Relaxed surfaces of Sr4TmB3O10 (Cm)

Miller indices refer to the conventional cell with roughly a = 8.3 Å, b = 16.4 Å, c = 3.6 Å, beta = 101.3°. A slab's termination, or an adsorbate's site, needn't be the most stable one. Unless it was free, the lattice is the bulk crystal's, which may come from another functional.

A (010) slab (6 B, 20 O, 8 Sr and 2 Tm atoms), relaxed in r2SCAN+rVV10 with the first 22 atoms held:
36
Lattice="3.6249 0 0 -1.6062 8.2342 0 0 0 32.3048" pbc="T T F"
O 0.059 1.751 12.03
Tm 1.868 3.033 12.03
O 0.133 4.577 12.03
B 0.179 5.963 12.03
O 0.203 6.662 13.216
Sr 0.001 0.009 13.838
O 1.972 3.508 14.248
O 1.803 1.22 14.927
Sr 0.146 5.014 15.038
B 2.218 2.502 15.18
O 2.063 6.898 15.946
O 2.866 2.781 16.359
B 1.414 6.619 17.125
Sr 0.949 0.897 17.267
O 1 5.338 17.378
O 1.169 7.626 18.057
Sr -0.802 4.126 18.466
O 1.006 2.545 19.089
O 0.936 0.46 20.275
B 0.982 1.846 20.275
O -0.745 5.868 20.275
Tm 1.065 7.15 20.275
O 1.883 3.455 7.704
B 1.884 2.572 8.722
O 1.835 1.216 8.847
Sr 0.095 4.651 9.011
O 1.928 3.315 9.966
Sr 0.022 0.226 10.118
O 0.201 6.647 10.79
O 1.004 2.53 21.515
Sr -0.781 4.343 22.187
O 1.125 7.432 22.339
Sr 0.898 0.534 23.294
O 1.032 5.333 23.457
B 1.08 6.689 23.583
O 1.08 7.572 24.601

A (111) slab (12 B, 40 O, 16 Sr and 4 Tm atoms), relaxed in r2SCAN+rVV10 with the first 30 atoms held:
72
Lattice="9.2512 0 0 4.1186 8.8433 0 0 0 26.794" pbc="T T F"
Sr 4.98 1.695 11.313
O 7.855 0.756 11.621
B 6.152 4.714 11.682
O 2.825 2.903 11.765
Sr 8.579 6.738 11.781
Tm 8.693 2.829 12.246
O 6.513 3.464 12.179
O 5.033 5.359 12.153
Sr 2.552 5.236 12.441
Sr 5.211 8.041 12.41
B 11.361 8.621 12.39
O 9.995 8.621 12.562
B 2.516 2.099 12.831
O 1.216 1.622 12.989
O 12.109 7.636 12.995
O 9.421 4.758 13.077
O 3.499 1.765 13.732
O 7.226 7.306 13.717
Sr 5.295 3.693 14.321
O 8.17 2.754 14.629
B 6.467 6.712 14.69
O 3.14 4.901 14.774
Sr 8.894 8.736 14.789
O 6.828 5.461 15.188
O 5.347 7.357 15.161
Tm 9.008 4.827 15.255
Sr 1.407 1.195 15.419
B 7.557 1.775 15.399
Sr 12.118 7.234 15.449
O 6.191 1.775 15.571
O 7.051 6.501 7.973
O 7.294 2.458 8.082
Sr 8.572 8.198 8.221
B 6.084 2.318 8.739
Sr 8.125 4.625 8.764
O 2.67 0.911 8.867
O 11.859 7.616 8.862
O 5.144 3.273 9.035
Sr 5.047 6.184 9.111
O 5.983 1.028 9.318
Tm 8.238 0.85 9.431
Sr 2.388 3.175 9.407
B 11.195 6.566 9.455
O 9.813 6.498 9.579
B 2.236 0.148 9.91
O 2.692 5.506 9.966
O 5.029 8.573 10.006
O 9.241 2.754 10.213
O 6.935 5.32 10.754
O 7.245 8.622 10.914
B 2.835 4.093 15.837
O 10.774 3.652 16.025
O 9.715 6.737 15.973
O 8.32 0.818 16.075
O 3.797 3.728 16.778
O 3.852 0.1 17.067
Sr 5.446 5.747 17.371
O 8.391 4.823 17.594
Sr 5.326 1.906 17.773
Tm 8.887 6.949 17.888
B 6.864 8.796 17.911
O 3.361 6.947 18.033
O 1.894 1.017 18.076
Sr 10.751 3.659 18.401
B 7.746 3.819 18.352
Sr 8.813 0.491 18.484
O 6.399 3.872 18.529
B 11.342 7.049 18.541
O 6.754 7.548 18.481
O 10.647 8.287 18.497
O 8.52 2.791 18.831
O 10.595 5.989 18.969

A (010) slab (12 B, 40 O, 16 Sr and 4 Tm atoms), relaxed in r2SCAN+rVV10 with the first 32 atoms held:
72
Lattice="7.2499 0 0 -1.6062 8.2342 0 0 0 31.8911" pbc="T T F"
O 1.972 3.508 12.541
O 5.597 3.508 12.541
Sr 0.001 0.009 12.951
Sr 3.626 0.009 12.951
O 0.203 6.662 13.574
O 3.828 6.662 13.574
O 0.059 1.751 14.76
O 3.683 1.751 14.76
Tm 1.868 3.033 14.76
Tm 5.493 3.033 14.76
O 0.133 4.577 14.76
O 3.758 4.577 14.76
B 0.179 5.963 14.76
B 3.804 5.963 14.76
O 0.203 6.662 15.946
O 3.828 6.662 15.946
Sr 0.001 0.009 16.568
Sr 3.626 0.009 16.568
O 1.972 3.508 16.978
O 5.597 3.508 16.978
O 1.803 1.22 17.657
O 5.428 1.22 17.657
Sr 0.146 5.014 17.768
Sr 3.771 5.014 17.768
B 2.218 2.502 17.91
B 5.842 2.502 17.91
O 2.063 6.898 18.676
O 5.688 6.898 18.676
O 2.866 2.781 19.089
O 6.491 2.781 19.089
B 1.414 6.619 19.855
B 5.039 6.619 19.855
O 0.919 2.815 7.756
Sr -0.795 4.188 8.345
Sr 2.608 4.192 8.379
O 1.109 7.741 8.852
O 4.751 7.775 8.946
O 4.527 5.403 9.23
Sr 0.916 1.058 9.322
O 0.883 5.417 9.408
Sr 4.52 0.794 9.695
B 4.976 6.647 9.679
B 1.329 6.704 9.697
O 6.24 2.812 10.33
O 2.874 2.874 10.401
O 5.597 6.684 10.926
O 2.046 6.856 10.883
B 2.219 2.529 11.579
B 5.763 2.52 11.592
Sr 3.788 5.036 11.713
O 1.822 1.234 11.772
Sr 0.138 5.034 11.783
O 5.425 1.227 11.906
Sr 0.881 0.966 19.936
Sr 4.544 0.957 19.927
O 1.019 5.36 20.198
O 4.636 5.35 20.151
O 1.128 7.697 20.719
O 4.751 7.682 20.728
Sr 2.839 4.096 21.406
Sr 6.42 4.096 21.374
O 4.691 2.448 21.904
O 0.913 2.506 21.869
B 1.515 1.693 22.782
B 4.031 1.662 22.804
O 2.92 5.998 22.843
Tm 1.051 7.063 22.786
Tm 4.668 7.198 22.815
O -0.807 6.001 22.858
O 1.059 0.449 23.083
O 4.424 0.402 23.118
O 2.776 2.15 23.249

A (010) slab (18 B, 60 O, 24 Sr and 6 Tm atoms), relaxed in r2SCAN+rVV10 with the first 40 atoms held:
108
Lattice="7.2499 0 0 -1.6062 8.2342 0 0 0 40.1367" pbc="T T F"
O 0.203 6.662 15.946
O 3.828 6.662 15.946
Sr 0.001 0.009 16.568
Sr 3.626 0.009 16.568
O 1.972 3.508 16.978
O 5.597 3.508 16.978
O 1.803 1.22 17.657
O 5.428 1.22 17.657
Sr 0.146 5.014 17.768
Sr 3.771 5.014 17.768
B 2.218 2.502 17.91
B 5.842 2.502 17.91
O 2.063 6.898 18.676
O 5.688 6.898 18.676
O 2.866 2.781 19.089
O 6.491 2.781 19.089
B 1.414 6.619 19.855
B 5.039 6.619 19.855
Sr 0.949 0.897 19.997
Sr 4.574 0.897 19.997
O 1 5.338 20.108
O 4.625 5.338 20.108
O 1.169 7.626 20.787
O 4.794 7.626 20.787
Sr -0.802 4.126 21.197
Sr 2.823 4.126 21.197
O 1.006 2.545 21.819
O 4.631 2.545 21.819
O 0.936 0.46 23.005
O 4.561 0.46 23.005
B 0.982 1.846 23.005
B 4.607 1.846 23.005
O -0.745 5.868 23.005
O 2.88 5.868 23.005
Tm 1.065 7.15 23.005
Tm 4.69 7.15 23.005
O 1.006 2.545 24.191
O 4.631 2.545 24.191
Sr -0.802 4.126 24.814
Sr 2.823 4.126 24.814
O 0.836 2.839 7.715
Sr 2.541 4.212 8.315
Sr 6.393 4.194 8.407
O 1.074 7.708 8.862
O 4.683 7.812 8.983
Sr 0.883 1.058 9.237
O 4.436 5.432 9.183
O 0.856 5.394 9.448
B 1.29 6.686 9.727
B 4.909 6.654 9.664
Sr 4.433 0.802 9.763
O 2.843 2.888 10.336
O 6.205 2.806 10.38
O 5.559 6.635 10.897
O 1.991 6.853 10.923
B 2.209 2.494 11.51
B 5.701 2.546 11.638
O 1.844 1.184 11.661
Sr 3.735 5.036 11.695
Sr 0.122 5.021 11.823
O 5.32 1.271 11.974
O 1.955 3.432 12.506
O 5.555 3.557 12.57
Sr 7.221 0.022 12.823
Sr 1.944 8.228 13.027
O 0.101 6.695 13.587
O 3.788 6.672 13.57
O 0.056 1.749 14.726
O 0.125 4.586 14.732
O 3.657 1.756 14.782
Tm 1.861 3.047 14.755
Tm 5.476 3.021 14.759
O 3.731 4.578 14.758
B 0.138 5.975 14.759
B 3.786 5.968 14.753
O 1.149 7.663 25.219
O 4.804 7.687 25.203
O 1.017 5.371 25.9
O 4.644 5.395 25.874
Sr 0.948 0.939 26.113
Sr 4.568 0.909 26.051
B 5.037 6.69 26.134
B 1.388 6.671 26.159
O 2.802 2.697 26.904
O 6.457 2.771 26.909
O 5.621 6.984 27.347
O 1.972 6.979 27.37
B 5.788 2.525 28.085
B 2.175 2.588 28.118
Sr 3.715 5.184 28.148
Sr 0.014 5.149 28.167
O 5.386 1.266 28.416
O 1.749 1.389 28.625
O 5.489 3.609 28.931
O 1.915 3.731 28.888
Sr 3.585 0.017 29.676
Sr 7.151 0.021 29.669
O 0.043 6.675 30.109
O 3.833 6.6 30.159
Tm 1.788 2.948 30.927
Tm 5.402 3.125 31.033
B 0.654 5.843 30.999
B 3.156 5.804 31.041
O -0.088 1.924 31.114
O 3.67 1.917 31.082
O 3.534 4.538 31.333
O 0.21 4.587 31.252
O 1.906 6.306 31.483
